Relaxed structures: P-3m1 Ta2C(0001) on C2/m AlNbO4(001)

8 cells of Ta2C(0001) on 3 of AlNbO4(001), with [11-20] along [1-10]; the film is strained by +2.4% and −0.2% in the plane and −0.6% along its normal. The learned potential PET-MAD placed the film on the substrate, for up to three pairs of terminations. DFT then relaxed up to 6 Å on each side of the interface, with the rest of the substrate held and the rest of the film rigid, and the same atoms of each slab alone.

The interface (18 Al, 24 C, 18 Nb, 72 O and 48 Ta atoms), relaxed in r2SCAN+rVV10:
180
Lattice="1.8774 6.0536 0 -9.3872 6.0536 0 0 0 44.8" pbc="T T F"
O -1.879 2.042 6.772
O -7.511 8.096 6.772
O -3.756 8.096 6.772
O -3.755 4.274 6.906
O 0 4.274 6.906
O -5.632 10.327 6.906
O -5.632 5.829 7.029
O -1.877 5.829 7.029
O -7.51 11.882 7.029
Al -5.632 3.841 7.153
Al -1.877 3.841 7.153
Al -7.509 9.894 7.153
Nb -7.51 6.357 7.42
Nb -3.755 6.357 7.42
Nb -0.001 6.357 7.42
O -5.633 3.739 8.943
O -1.879 3.739 8.943
O -7.511 9.792 8.943
O -7.511 6.489 9.208
O -3.756 6.489 9.208
O -0.001 6.489 9.208
Nb -5.635 3.883 10.726
Nb -1.88 3.883 10.726
Nb -7.513 9.937 10.726
O -3.756 4.408 10.924
O -0.002 4.408 10.924
O -5.634 10.462 10.924
Al -7.51 6.345 11.059
Al -3.755 6.345 11.059
Al 0 6.345 11.059
O -1.879 2.115 11.313
O -5.632 6.001 11.282
O -1.877 6.001 11.282
O -7.511 8.168 11.313
O -3.756 8.168 11.313
O -7.509 12.054 11.282
O -5.632 4.049 13.008
O -1.877 4.049 13.008
O -7.51 6.227 13.039
O -3.755 6.227 13.039
O 0 6.227 13.039
O -7.51 10.103 13.008
Al -5.632 5.876 13.25
Al -1.877 5.876 13.25
Al -7.51 11.929 13.25
O 0 1.758 13.418
O -5.632 7.811 13.418
O -1.877 7.811 13.418
Nb -1.877 2.283 13.624
Nb -7.51 8.337 13.624
Nb -3.755 8.337 13.624
O -5.632 5.721 15.076
O -1.877 5.721 15.076
O -7.51 11.775 15.076
O -1.877 2.424 15.412
O -7.51 8.478 15.412
O -3.755 8.478 15.412
Nb -5.632 5.863 16.863
Nb -1.877 5.863 16.863
Nb -7.51 11.916 16.863
O -7.51 6.388 17.07
O -3.755 6.388 17.07
O 0 6.388 17.07
Al -1.877 2.27 17.238
Al -7.51 8.323 17.238
Al -3.755 8.323 17.238
O 0 1.919 17.449
O -5.632 7.973 17.449
O -1.877 7.973 17.449
O -5.632 4.097 17.48
O -1.877 4.097 17.48
O -7.51 10.15 17.48
O -1.878 6.038 19.126
O 1.859 6.016 19.142
O -1.878 2.145 19.246
O -5.637 6.02 19.195
O -7.493 8.213 19.174
O -3.765 8.211 19.196
Al 0.025 1.788 19.412
Al -5.633 7.84 19.505
Al -1.895 7.846 19.477
O -3.758 3.739 19.632
O -0.007 3.717 19.575
O -5.654 9.786 19.572
Nb -1.878 4.279 19.748
Nb -7.518 10.307 19.747
Nb -5.649 4.241 19.76
O 0.366 1.582 21.189
O -5.573 7.675 21.35
O -2.055 7.689 21.296
O -1.829 4.636 21.501
O -7.585 10.519 21.545
O -5.803 4.302 21.55
O -1.724 2.389 22.655
Nb 0.183 1.939 22.952
Nb -1.683 7.862 23.091
Al -1.709 4.252 23.242
Nb -5.422 7.334 23.188
Al -6.09 4.169 23.304
Al -7.625 10.779 23.303
O 0.142 3.938 23.505
O -3.762 8.469 23.478
O -5.011 5.544 23.603
O -7.301 7.69 23.556
O -5.907 10.594 23.584
O -0.509 0.341 23.706
O -1.858 6.017 23.691
O -3.305 3.663 23.894
Ta 0.205 3.816 25.744
Ta -4.986 5.437 25.744
Ta -7.025 7.679 25.715
Ta -3.975 8.402 25.744
Ta -6.05 10.607 25.747
Ta -0.733 0.806 25.768
Ta -2.84 3.074 25.812
Ta -1.86 6.183 25.763
C -8.364 6.358 26.928
C -1.095 2.579 27.029
C -6.252 4.112 27.048
C -3.217 4.897 26.951
C -0.17 5.603 26.989
C -5.318 7.157 27.016
C -7.432 9.409 26.999
C -2.27 7.889 27.074
Ta 0.642 2.079 28.205
Ta -4.535 3.622 28.227
Ta -1.476 4.359 28.227
Ta 1.569 5.114 28.201
Ta -6.663 5.884 28.225
Ta -3.597 6.642 28.237
Ta -5.712 8.903 28.236
Ta -0.537 7.376 28.262
Ta -0.676 0.84 30.669
Ta -2.788 3.11 30.669
Ta 0.263 3.867 30.669
Ta -4.9 5.38 30.669
Ta -1.85 6.137 30.669
Ta -7.013 7.65 30.669
Ta -3.962 8.407 30.669
Ta -6.074 10.677 30.669
C -1.069 2.606 31.907
C -6.231 4.12 31.907
C -3.181 4.876 31.907
C -0.13 5.633 31.907
C -8.344 6.39 31.907
C -5.293 7.146 31.907
C -2.242 7.903 31.907
C -7.405 9.416 31.907
Ta -4.509 3.616 33.147
Ta -1.459 4.372 33.147
Ta -6.622 5.886 33.147
Ta -3.571 6.642 33.147
Ta -0.52 7.399 33.147
Ta -8.734 8.156 33.147
Ta -5.683 8.912 33.147
Ta -7.795 11.182 33.147
Ta -0.66 0.843 35.559
Ta -2.772 3.113 35.559
Ta 0.279 3.87 35.559
Ta -4.884 5.384 35.559
Ta -1.833 6.14 35.559
Ta -6.996 7.654 35.559
Ta -3.945 8.41 35.559
Ta -6.057 10.68 35.559
C -1.049 2.611 36.782
C -6.212 4.124 36.782
C -3.161 4.881 36.782
C -0.111 5.638 36.782
C -8.324 6.395 36.782
C -5.274 7.151 36.782
C -2.223 7.908 36.782
C -7.386 9.421 36.782
Ta -4.494 3.618 38.026
Ta -1.444 4.374 38.026
Ta -6.606 5.888 38.026
Ta -3.556 6.644 38.026
Ta -0.505 7.401 38.026
Ta -8.719 8.158 38.026
Ta -5.668 8.914 38.026
Ta -7.78 11.185 38.026

The strained slab of P-3m1 Ta2C(0001) alone (24 C and 48 Ta atoms), relaxed in r2SCAN+rVV10:
72
Lattice="1.8774 6.0536 0 -9.3872 6.0536 0 0 0 25.6" pbc="T T F"
Ta -0.749 0.792 6.677
Ta -2.861 3.062 6.677
Ta 0.19 3.819 6.677
Ta -4.973 5.332 6.677
Ta -1.923 6.089 6.677
Ta -7.086 7.603 6.677
Ta -4.035 8.359 6.677
Ta -6.147 10.629 6.677
C -1.133 2.56 7.881
C -6.296 4.073 7.881
C -3.245 4.83 7.881
C -0.194 5.586 7.881
C -8.408 6.343 7.881
C -5.357 7.1 7.881
C -2.307 7.856 7.881
C -7.47 9.37 7.881
Ta 0.594 2.057 9.119
Ta -4.569 3.57 9.119
Ta -1.518 4.327 9.119
Ta 1.533 5.084 9.119
Ta -6.681 5.84 9.119
Ta -3.63 6.597 9.119
Ta -0.579 7.354 9.119
Ta -5.742 8.867 9.119
Ta -0.704 0.808 11.561
Ta -2.816 3.078 11.561
Ta 0.235 3.835 11.561
Ta -4.928 5.348 11.561
Ta -1.877 6.105 11.561
Ta -7.04 7.618 11.561
Ta -3.99 8.375 11.561
Ta -6.102 10.645 11.561
C -1.096 2.574 12.8
C -6.259 4.088 12.8
C -3.208 4.844 12.8
C -0.158 5.601 12.8
C -8.371 6.358 12.8
C -5.321 7.115 12.8
C -2.27 7.871 12.8
C -7.433 9.385 12.8
Ta 0.626 2.07 14.039
Ta -4.537 3.584 14.039
Ta -1.486 4.34 14.039
Ta 1.565 5.097 14.039
Ta -6.649 5.854 14.039
Ta -3.598 6.61 14.039
Ta -0.548 7.367 14.039
Ta -5.711 8.88 14.039
Ta -0.687 0.811 16.452
Ta -2.799 3.082 16.452
Ta 0.251 3.838 16.452
Ta -4.912 5.352 16.452
Ta -1.861 6.108 16.452
Ta -7.024 7.622 16.452
Ta -3.973 8.378 16.452
Ta -6.085 10.648 16.452
C -1.077 2.579 17.674
C -6.24 4.093 17.674
C -3.189 4.849 17.674
C -0.138 5.606 17.674
C -8.352 6.363 17.674
C -5.301 7.119 17.674
C -2.251 7.876 17.674
C -7.413 9.389 17.674
Ta 0.641 2.072 18.919
Ta -4.522 3.586 18.919
Ta -1.471 4.342 18.919
Ta 1.579 5.099 18.919
Ta -6.634 5.856 18.919
Ta -3.583 6.612 18.919
Ta -0.533 7.369 18.919
Ta -5.696 8.883 18.919
